Relaxed structures: Pm-3m HoRh(111) on Fd-3m YPt2(111)

4 cells of HoRh(111) on 3 of YPt2(111), with [1-10] along [1-21]; the film is strained by −2.1% and −2.1% in the plane and +2.5% along its normal. The learned potential PET-MAD placed the film on the substrate, for up to three pairs of terminations. DFT then relaxed up to 6 Å on each side of the interface, with the rest of the substrate held and the rest of the film rigid, and the same atoms of each slab alone.

The interface (24 Ho, 36 Pt, 24 Rh and 18 Y atoms), relaxed in r2SCAN+rVV10:
102
Lattice="0 9.348 0 -8.0956 -4.674 0 0 0 38.4" pbc="T T F"
Pt -6.72 -2.345 7.198
Pt -4.07 -2.347 7.196
Pt -2.699 0.034 7.203
Pt -6.769 2.327 7.196
Pt -4.022 2.329 7.198
Pt -1.372 2.327 7.196
Pt -5.397 4.708 7.203
Pt 0 4.708 7.203
Pt -1.323 7.003 7.198
Y -8.094 -4.671 8.308
Y -5.395 0.002 8.308
Y -2.696 4.676 8.308
Pt -5.398 3.114 9.323
Pt -0.001 3.114 9.323
Pt -2.7 7.788 9.323
Y -8.094 1.558 9.776
Y -2.697 1.558 9.776
Y -5.396 6.232 9.776
Pt -6.746 -0.779 11.476
Pt -4.048 -0.779 11.476
Pt -1.349 -0.779 11.476
Pt -5.397 1.558 11.476
Pt 0 1.558 11.476
Pt -6.746 3.895 11.476
Pt -4.048 3.895 11.476
Pt -1.349 3.895 11.476
Pt -2.699 6.232 11.476
Y -5.397 -3.116 13.129
Y -2.699 1.558 13.129
Y 0 6.232 13.129
Pt -8.043 -4.613 13.645
Pt -5.445 -0.068 13.627
Pt -2.712 4.682 13.684
Y -2.7 -1.54 14.127
Y -5.391 3.118 14.14
Y -8.056 -1.58 14.761
Pt -4.035 0.818 15.677
Pt -0.011 7.789 15.744
Pt -1.397 0.725 15.804
Pt -6.714 0.882 15.783
Pt -1.303 5.457 15.839
Pt -5.275 -1.593 15.892
Pt -2.684 3.087 15.873
Pt -6.665 5.393 15.918
Pt -3.993 5.424 16.038
Y -2.581 7.573 17.337
Y -5.24 3.206 17.387
Pt -7.096 -2.139 17.948
Pt -2.868 1.278 18.078
Pt -8.02 1.807 18.141
Y -5.488 0.197 18.226
Y -0.18 0.029 18.426
Y -1.316 3.916 18.437
Y -4.883 6.064 19.057
Rh -6.181 3.827 20.107
Rh -2.225 6.196 20.057
Rh -6.2 -0.947 20.418
Rh -1.968 1.626 20.433
Ho -3.356 -0.728 20.877
Ho -7.571 1.49 20.908
Ho -3.564 3.678 21.002
Ho -7.53 -3.12 21.168
Rh -4.794 6.148 22.07
Rh -0.768 8.519 22.134
Rh -4.862 1.443 22.169
Rh -0.807 3.849 22.15
Ho -6.204 3.793 23.043
Ho -2.155 6.158 22.964
Ho -6.152 -0.833 23.121
Ho -2.152 1.481 23.152
Rh -7.557 1.484 24.042
Rh -3.509 3.823 24.039
Rh -7.521 -3.188 24.106
Rh -3.47 -0.873 24.052
Ho -0.802 3.844 25.038
Ho -4.826 6.137 25.033
Ho -0.795 8.461 25.041
Ho -4.854 1.485 25.066
Rh -6.193 -0.861 26.034
Rh -2.145 1.476 26.034
Rh -6.193 3.813 26.034
Rh -2.145 6.15 26.034
Ho -7.541 -3.198 27.026
Ho -3.493 -0.861 27.026
Ho -7.541 1.476 27.026
Ho -3.493 3.813 27.026
Rh -4.842 1.475 28.093
Rh -0.794 3.812 28.093
Rh -4.842 6.149 28.093
Rh -0.794 8.486 28.093
Ho -6.193 -0.862 29.056
Ho -2.145 1.475 29.056
Ho -6.193 3.812 29.056
Ho -2.145 6.149 29.056
Rh -7.543 -3.199 29.976
Rh -3.495 -0.862 29.976
Rh -7.543 1.475 29.976
Rh -3.495 3.812 29.976
Ho -4.843 1.476 31.086
Ho -0.796 3.813 31.086
Ho -4.843 6.15 31.086
Ho -0.796 8.487 31.086

The strained slab of Pm-3m HoRh(111) alone (24 Ho and 24 Rh atoms), relaxed in r2SCAN+rVV10:
48
Lattice="0 9.348 0 -8.0956 -4.674 0 0 0 24" pbc="T T F"
Rh -6.208 -0.858 6.795
Rh -2.16 1.479 6.795
Rh -6.208 3.816 6.795
Rh -2.16 6.153 6.795
Ho -7.558 -3.195 7.201
Ho -3.511 -0.858 7.201
Ho -7.558 1.479 7.201
Ho -3.511 3.816 7.201
Rh -4.862 1.476 8.329
Rh -0.814 3.813 8.329
Rh -4.862 6.15 8.329
Rh -0.814 8.487 8.329
Ho -6.21 -0.859 9.352
Ho -2.162 1.478 9.352
Ho -6.21 3.815 9.352
Ho -2.162 6.152 9.352
Rh -7.56 -3.197 10.311
Rh -3.512 -0.86 10.311
Rh -7.56 1.477 10.311
Rh -3.512 3.814 10.311
Ho -4.861 1.478 11.293
Ho -0.814 3.815 11.293
Ho -4.861 6.152 11.293
Ho -0.814 8.489 11.293
Rh -6.209 -0.855 12.304
Rh -2.161 1.482 12.304
Rh -6.209 3.82 12.304
Rh -2.161 6.157 12.304
Ho -7.556 -3.192 13.296
Ho -3.509 -0.855 13.296
Ho -7.556 1.482 13.296
Ho -3.509 3.82 13.296
Rh -4.858 1.482 14.362
Rh -0.81 3.819 14.362
Rh -4.858 6.156 14.362
Rh -0.81 8.493 14.362
Ho -6.208 -0.855 15.325
Ho -2.16 1.482 15.325
Ho -6.208 3.819 15.325
Ho -2.16 6.156 15.325
Rh -7.559 -3.193 16.245
Rh -3.511 -0.856 16.245
Rh -7.559 1.481 16.245
Rh -3.511 3.818 16.245
Ho -4.859 1.483 17.356
Ho -0.811 3.82 17.356
Ho -4.859 6.157 17.356
Ho -0.811 8.494 17.356

The interface (24 Ho, 36 Pt, 24 Rh and 18 Y atoms), relaxed in r2SCAN+rVV10:
102
Lattice="0 9.348 0 -8.0956 -4.674 0 0 0 38.4" pbc="T T F"
Y -5.391 0 7.093
Y -8.09 4.674 7.093
Y -2.692 4.674 7.093
Pt -5.405 3.107 7.444
Pt -0.008 3.107 7.444
Pt -2.706 7.782 7.444
Y -8.093 1.556 8.23
Y -2.696 1.556 8.23
Y -5.395 6.23 8.23
Pt -8.091 -3.11 9.73
Pt -6.755 -0.775 9.725
Pt -4.05 -0.786 9.724
Pt -1.358 -0.775 9.725
Pt -5.393 1.564 9.73
Pt -6.748 3.888 9.724
Pt -4.057 3.899 9.725
Pt -1.351 3.888 9.724
Pt -2.694 6.238 9.73
Y -5.396 -3.114 11.46
Y -8.094 1.56 11.46
Y -2.697 1.56 11.46
Pt -5.397 0 11.924
Pt 0 0 11.924
Pt -2.699 4.674 11.924
Y -2.699 -1.558 12.475
Y -5.397 3.116 12.475
Y 0 3.116 12.475
Pt -5.393 -1.558 14.125
Pt -6.746 0.772 14.111
Pt -4.047 0.769 14.126
Pt -1.34 0.766 14.121
Pt -8.089 3.111 14.099
Pt -2.697 3.105 14.1
Pt -6.737 5.448 14.099
Pt -1.349 5.44 14.116
Pt -4.035 5.451 14.116
Y 0 3.1 15.726
Y -5.398 3.117 15.784
Y -2.681 7.777 15.815
Pt -8.085 1.576 16.281
Pt -2.696 1.574 16.291
Pt -5.403 6.192 16.287
Y -5.38 -0.012 17.258
Y -2.7 4.666 17.307
Y -0.003 9.335 17.327
Pt -6.765 -2.328 18.419
Pt -4.046 -2.334 18.445
Pt -8.09 -0.05 18.388
Pt -6.71 2.303 18.435
Pt -4.049 2.338 18.447
Pt -1.313 2.342 18.448
Pt -2.685 -0.017 18.457
Pt -5.411 4.644 18.452
Pt -1.342 6.989 18.486
Rh -5.426 -1.325 20.529
Rh -1.1 0.608 20.523
Rh -1.596 5.227 20.504
Rh -5.408 3.088 20.61
Ho -6.9 0.827 20.941
Ho -2.724 2.89 20.98
Ho -6.608 5.493 20.966
Ho -2.709 7.743 21.031
Rh -0.013 3.068 22.201
Rh -4.1 0.732 22.292
Rh -8.078 3.109 22.285
Rh -4.037 5.367 22.287
Ho -5.429 -1.57 23.171
Ho -1.325 0.73 23.172
Ho -5.41 3.064 23.243
Ho -1.373 5.383 23.159
Rh -6.781 0.739 24.174
Rh -2.701 3.047 24.174
Rh -6.74 5.429 24.173
Rh -2.711 7.745 24.16
Ho -4.05 0.721 25.146
Ho -0.016 3.07 25.137
Ho -4.058 5.419 25.139
Ho -0.027 7.739 25.145
Rh -5.412 -1.603 26.146
Rh -1.364 0.734 26.146
Rh -5.412 3.071 26.146
Rh -1.364 5.408 26.146
Ho -6.76 0.734 27.138
Ho -2.712 3.071 27.138
Ho -6.76 5.408 27.138
Ho -2.712 7.745 27.138
Rh -4.061 0.734 28.205
Rh -0.013 3.071 28.205
Rh -4.061 5.408 28.205
Rh -0.013 7.745 28.205
Ho -5.412 -1.603 29.168
Ho -1.364 0.733 29.168
Ho -5.412 3.071 29.168
Ho -1.364 5.407 29.168
Rh -6.762 0.733 30.088
Rh -2.714 3.07 30.088
Rh -6.762 5.407 30.088
Rh -2.714 7.744 30.088
Ho -4.062 0.735 31.198
Ho -0.014 3.071 31.198
Ho -4.062 5.409 31.198
Ho -0.014 7.745 31.198

The interface (24 Ho, 36 Pt, 24 Rh and 18 Y atoms), relaxed in r2SCAN+rVV10:
102
Lattice="0 9.348 0 -8.0956 -4.674 0 0 0 38.4" pbc="T T F"
Y -5.391 0 7.098
Y -8.09 4.674 7.098
Y -2.692 4.674 7.098
Pt -5.405 3.107 7.449
Pt -0.008 3.107 7.449
Pt -2.706 7.782 7.449
Y -8.093 1.556 8.235
Y -2.696 1.556 8.235
Y -5.395 6.23 8.235
Pt -8.091 -3.11 9.735
Pt -6.755 -0.775 9.73
Pt -4.05 -0.786 9.729
Pt -1.358 -0.775 9.73
Pt -5.393 1.564 9.735
Pt -6.748 3.888 9.729
Pt -4.057 3.899 9.73
Pt -1.351 3.888 9.729
Pt -2.694 6.238 9.735
Y -5.396 -3.114 11.466
Y -8.094 1.56 11.466
Y -2.697 1.56 11.466
Pt -5.397 0 11.93
Pt 0 0 11.93
Pt -2.699 4.674 11.93
Y -2.699 -1.558 12.48
Y -5.397 3.116 12.48
Y 0 3.116 12.48
Pt -2.667 3.104 14.027
Pt -4.045 5.429 14.03
Pt -1.344 5.469 14.027
Pt -6.747 -3.876 14.223
Pt -5.382 -1.57 14.198
Pt -1.347 0.742 14.237
Pt -6.736 0.768 14.212
Pt -4.032 0.768 14.202
Pt -8.04 3.112 14.224
Y -0.083 3.134 15.696
Y -5.306 3.187 15.695
Y -2.648 7.675 15.699
Pt -2.732 1.898 16.389
Pt -0.268 6.009 16.393
Pt -5.059 6.094 16.388
Y -5.378 -0.004 17.071
Y -8.079 4.674 17.196
Y -2.687 4.664 17.189
Pt -6.822 -2.267 17.977
Pt -2.692 -0.128 17.981
Pt -6.619 2.377 17.974
Pt -1.313 2.297 18.809
Pt -5.435 4.677 18.82
Pt -1.292 7.057 18.849
Pt -8.056 0.023 18.876
Pt -4.024 2.31 18.874
Pt -4.05 7.008 18.866
Ho -2.664 4.682 20.365
Ho -6.676 -2.341 20.566
Ho -2.657 0.067 20.566
Ho -6.749 2.333 20.564
Rh -8.064 0.002 21.69
Rh -4.021 2.362 21.686
Rh -8.06 4.69 21.711
Rh -3.993 7.035 21.681
Ho -1.316 2.39 22.532
Ho -5.328 4.674 22.526
Ho -1.343 7.003 22.519
Ho -5.362 0.011 22.601
Rh -2.662 4.691 23.531
Rh -6.699 -2.324 23.578
Rh -2.665 0.024 23.579
Rh -6.713 2.344 23.575
Ho -8.058 4.686 24.531
Ho -8.069 0.015 24.574
Ho -4.007 2.359 24.58
Ho -4.01 7.012 24.575
Rh -5.362 0.012 25.541
Rh -1.309 2.35 25.525
Rh -5.363 4.684 25.524
Rh -1.315 7.026 25.522
Ho -6.708 -2.319 26.542
Ho -2.66 0.018 26.542
Ho -6.708 2.355 26.542
Ho -2.66 4.692 26.542
Rh -8.056 0.017 27.542
Rh -4.008 2.353 27.542
Rh -8.056 4.691 27.542
Rh -4.008 7.027 27.542
Ho -5.357 0.017 28.526
Ho -1.309 2.354 28.526
Ho -5.357 4.691 28.526
Ho -1.309 7.028 28.526
Rh -6.706 -2.321 29.558
Rh -2.658 0.016 29.558
Rh -6.706 2.353 29.558
Rh -2.658 4.69 29.558
Ho -8.056 0.014 30.757
Ho -4.008 2.351 30.757
Ho -8.056 4.688 30.757
Ho -4.008 7.025 30.757
Rh -5.356 0.008 31.156
Rh -1.308 2.345 31.156
Rh -5.356 4.682 31.156
Rh -1.308 7.019 31.156

The strained slab of Pm-3m HoRh(111) alone (24 Ho and 24 Rh atoms), relaxed in r2SCAN+rVV10:
48
Lattice="0 9.348 0 -8.0956 -4.674 0 0 0 24" pbc="T T F"
Ho -6.71 -2.325 6.81
Ho -2.663 0.012 6.81
Ho -6.71 2.349 6.81
Ho -2.663 4.686 6.81
Rh -8.058 0.015 7.862
Rh -4.01 2.352 7.862
Rh -8.058 4.689 7.862
Rh -4.01 7.026 7.862
Ho -5.359 0.014 8.766
Ho -1.311 2.351 8.766
Ho -5.359 4.688 8.766
Ho -1.311 7.025 8.766
Rh -6.709 -2.323 9.714
Rh -2.661 0.014 9.714
Rh -6.709 2.351 9.714
Rh -2.661 4.688 9.714
Ho -8.058 0.013 10.749
Ho -4.01 2.35 10.749
Ho -8.058 4.687 10.749
Ho -4.01 7.024 10.749
Rh -5.357 0.016 11.727
Rh -1.309 2.353 11.727
Rh -5.357 4.69 11.727
Rh -1.309 7.027 11.727
Ho -6.704 -2.318 12.737
Ho -2.656 0.019 12.737
Ho -6.704 2.356 12.737
Ho -2.656 4.693 12.737
Rh -8.053 0.018 13.736
Rh -4.005 2.355 13.736
Rh -8.053 4.692 13.736
Rh -4.005 7.029 13.736
Ho -5.354 0.018 14.721
Ho -1.306 2.355 14.721
Ho -5.354 4.692 14.721
Ho -1.306 7.029 14.721
Rh -6.703 -2.32 15.753
Rh -2.655 0.017 15.753
Rh -6.703 2.354 15.753
Rh -2.655 4.691 15.753
Ho -8.052 0.015 16.952
Ho -4.004 2.352 16.952
Ho -8.052 4.689 16.952
Ho -4.004 7.026 16.952
Rh -5.352 0.009 17.35
Rh -1.304 2.346 17.35
Rh -5.352 4.683 17.35
Rh -1.304 7.02 17.35
